Relaxed structures: Fm-3m Al(100) on P-62m Yb3Si5(10-10)

15 cells of Al(100) on 4 of Yb3Si5(10-10), with [011] along [0001]; the film is strained by −0.5% and −2.6% in the plane and +1.9% along its normal. The learned potential PET-MAD placed the film on the substrate, for up to three pairs of terminations. DFT then relaxed up to 6 Å on each side of the interface, with the rest of the substrate held and the rest of the film rigid, and the same atoms of each slab alone.

The strained slab of Fm-3m Al(100) alone (Al90), relaxed in r2SCAN+rVV10:
90
Lattice="8.395 0 0 0 13.7038 0 0 0 24" pbc="T T F"
Al 0.029 0.478 6.958
Al 2.827 0.478 6.958
Al 5.626 0.478 6.958
Al 0.029 3.219 6.958
Al 2.827 3.219 6.958
Al 5.626 3.219 6.958
Al 0.029 5.96 6.958
Al 2.827 5.96 6.958
Al 5.626 5.96 6.958
Al 0.029 8.7 6.958
Al 2.827 8.7 6.958
Al 5.626 8.7 6.958
Al 0.029 11.441 6.958
Al 2.827 11.441 6.958
Al 5.626 11.441 6.958
Al 1.428 1.849 9.011
Al 4.227 1.849 9.011
Al 7.025 1.849 9.011
Al 1.428 4.589 9.011
Al 4.227 4.589 9.011
Al 7.025 4.589 9.011
Al 1.428 7.33 9.011
Al 4.227 7.33 9.011
Al 7.025 7.33 9.011
Al 1.428 10.071 9.011
Al 4.227 10.071 9.011
Al 7.025 10.071 9.011
Al 1.428 12.812 9.011
Al 4.227 12.812 9.011
Al 7.025 12.812 9.011
Al 0.029 0.478 11.015
Al 2.827 0.478 11.015
Al 5.626 0.478 11.015
Al 0.029 3.219 11.015
Al 2.827 3.219 11.015
Al 5.626 3.219 11.015
Al 0.029 5.96 11.015
Al 2.827 5.96 11.015
Al 5.626 5.96 11.015
Al 0.029 8.701 11.015
Al 2.827 8.701 11.015
Al 5.626 8.701 11.015
Al 0.029 11.441 11.015
Al 2.827 11.441 11.015
Al 5.626 11.441 11.015
Al 1.428 1.849 13.019
Al 4.226 1.849 13.019
Al 7.025 1.849 13.019
Al 1.428 4.59 13.019
Al 4.226 4.59 13.019
Al 7.025 4.59 13.019
Al 1.428 7.33 13.019
Al 4.226 7.33 13.019
Al 7.025 7.33 13.019
Al 1.428 10.071 13.019
Al 4.226 10.071 13.019
Al 7.025 10.071 13.019
Al 1.428 12.812 13.019
Al 4.226 12.812 13.019
Al 7.025 12.812 13.019
Al 0.028 0.477 15.06
Al 2.826 0.477 15.06
Al 5.625 0.477 15.06
Al 0.028 3.218 15.06
Al 2.826 3.218 15.06
Al 5.625 3.218 15.06
Al 0.028 5.958 15.06
Al 2.826 5.958 15.06
Al 5.625 5.958 15.06
Al 0.028 8.699 15.06
Al 2.826 8.699 15.06
Al 5.625 8.699 15.06
Al 0.028 11.44 15.06
Al 2.826 11.44 15.06
Al 5.625 11.44 15.06
Al 1.428 1.847 17.112
Al 4.226 1.847 17.112
Al 7.025 1.847 17.112
Al 1.428 4.587 17.112
Al 4.226 4.587 17.112
Al 7.025 4.587 17.112
Al 1.428 7.328 17.112
Al 4.226 7.328 17.112
Al 7.025 7.328 17.112
Al 1.428 10.069 17.112
Al 4.226 10.069 17.112
Al 7.025 10.069 17.112
Al 1.428 12.81 17.112
Al 4.226 12.81 17.112
Al 7.025 12.81 17.112

The interface (Al90Si40Yb24), relaxed in r2SCAN+rVV10:
154
Lattice="8.395 0 0 0 13.7038 0 0 0 35.84" pbc="T T F"
Yb 0.003 1.116 6.611
Yb 4.2 1.116 6.611
Si 2.102 3.359 6.638
Si 6.3 3.359 6.638
Yb 0.003 7.968 6.611
Yb 4.2 7.968 6.611
Si 2.102 10.211 6.638
Si 6.3 10.211 6.638
Si 2.099 5.687 6.673
Si 6.297 5.687 6.673
Si 2.099 12.539 6.673
Si 6.297 12.539 6.673
Si 2.102 2.329 8.742
Si 6.299 2.329 8.742
Yb 0.002 4.531 8.719
Yb 4.199 4.531 8.719
Si 2.099 6.84 8.708
Si 6.297 6.84 8.708
Si 2.102 9.181 8.742
Si 6.299 9.181 8.742
Yb 0.002 11.383 8.719
Yb 4.199 11.383 8.719
Si 2.099 13.692 8.708
Si 6.297 13.692 8.708
Yb 0 1.177 10.718
Yb 4.197 1.177 10.718
Si 2.099 5.618 10.725
Si 6.297 5.618 10.725
Yb 0 8.029 10.718
Yb 4.197 8.029 10.718
Si 2.099 12.47 10.725
Si 6.297 12.47 10.725
Si 6.29 2.622 12.268
Si 6.291 9.444 12.285
Si 2.092 2.59 12.397
Si 2.086 9.422 12.403
Si 2.092 0.201 12.612
Si 6.289 0.239 12.568
Si 2.094 7.041 12.647
Si 6.29 7.059 12.62
Yb 0.005 4.793 12.725
Yb 4.178 4.793 12.724
Yb 0.004 11.652 12.713
Yb 4.175 11.65 12.708
Si 6.279 10.45 14.43
Yb 4.146 1.346 14.483
Yb 0.022 1.351 14.471
Si 6.281 3.534 14.464
Si 2.086 3.578 14.593
Yb 4.181 8.208 14.565
Yb 8.391 8.217 14.572
Si 2.092 10.463 14.562
Si 6.271 12.883 14.649
Si 6.286 5.951 14.715
Si 2.078 12.845 14.738
Si 2.085 5.97 14.774
Yb 4.295 4.577 16.331
Yb 8.264 4.575 16.33
Yb 4.316 11.678 16.299
Yb 8.208 11.703 16.308
Si 6.289 2.142 16.397
Si 6.28 9.322 16.509
Si 2.063 2.334 16.641
Si 2.003 9.858 16.841
Al 6.239 0.071 18.24
Al 7.813 8.242 18.235
Al 4.901 8.202 18.337
Al 2.169 8.011 18.433
Al 6.25 3.104 18.649
Al 0.652 2.909 18.721
Al 3.468 2.896 18.717
Al 6.311 5.848 18.679
Al 6.252 10.908 18.66
Al 0.649 13.693 18.666
Al 3.438 13.669 18.655
Al 3.503 5.731 18.939
Al 0.704 5.769 18.917
Al 0.669 10.838 18.919
Al 3.433 10.781 18.897
Al 4.876 1.425 20.617
Al 7.619 1.434 20.621
Al 2.052 1.424 20.688
Al 4.866 12.395 20.736
Al 7.614 12.408 20.738
Al 2.06 4.175 20.803
Al 4.872 4.19 20.819
Al 7.639 4.207 20.798
Al 4.881 9.619 20.804
Al 7.615 9.621 20.785
Al 2.051 12.396 20.768
Al 4.895 6.928 20.895
Al 7.652 6.943 20.872
Al 2.046 9.595 20.855
Al 2.071 6.916 20.954
Al 6.247 0.08 22.743
Al 0.64 0.078 22.757
Al 3.457 0.075 22.758
Al 0.642 2.791 22.752
Al 3.463 2.787 22.758
Al 6.252 2.797 22.76
Al 0.649 5.54 22.839
Al 3.464 5.539 22.845
Al 6.26 5.548 22.836
Al 0.64 8.299 22.843
Al 3.474 8.298 22.847
Al 6.257 8.306 22.836
Al 0.644 11.047 22.789
Al 3.455 11.047 22.788
Al 6.249 11.048 22.803
Al 2.054 1.443 24.797
Al 4.852 1.443 24.797
Al 7.65 1.443 24.797
Al 2.054 4.184 24.797
Al 4.852 4.184 24.797
Al 7.65 4.184 24.797
Al 2.054 6.925 24.797
Al 4.852 6.925 24.797
Al 7.65 6.925 24.797
Al 2.054 9.665 24.797
Al 4.852 9.665 24.797
Al 7.65 9.665 24.797
Al 2.054 12.406 24.797
Al 4.852 12.406 24.797
Al 7.65 12.406 24.797
Al 0.653 0.071 26.838
Al 3.452 0.071 26.838
Al 6.25 0.071 26.838
Al 0.653 2.812 26.838
Al 3.452 2.812 26.838
Al 6.25 2.812 26.838
Al 0.653 5.553 26.838
Al 3.452 5.553 26.838
Al 6.25 5.553 26.838
Al 0.653 8.293 26.838
Al 3.452 8.293 26.838
Al 6.25 8.293 26.838
Al 0.653 11.034 26.838
Al 3.452 11.034 26.838
Al 6.25 11.034 26.838
Al 2.053 1.441 28.89
Al 4.852 1.441 28.89
Al 7.65 1.441 28.89
Al 2.053 4.181 28.89
Al 4.852 4.181 28.89
Al 7.65 4.181 28.89
Al 2.053 6.922 28.89
Al 4.852 6.922 28.89
Al 7.65 6.922 28.89
Al 2.053 9.663 28.89
Al 4.852 9.663 28.89
Al 7.65 9.663 28.89
Al 2.053 12.404 28.89
Al 4.852 12.404 28.89
Al 7.65 12.404 28.89
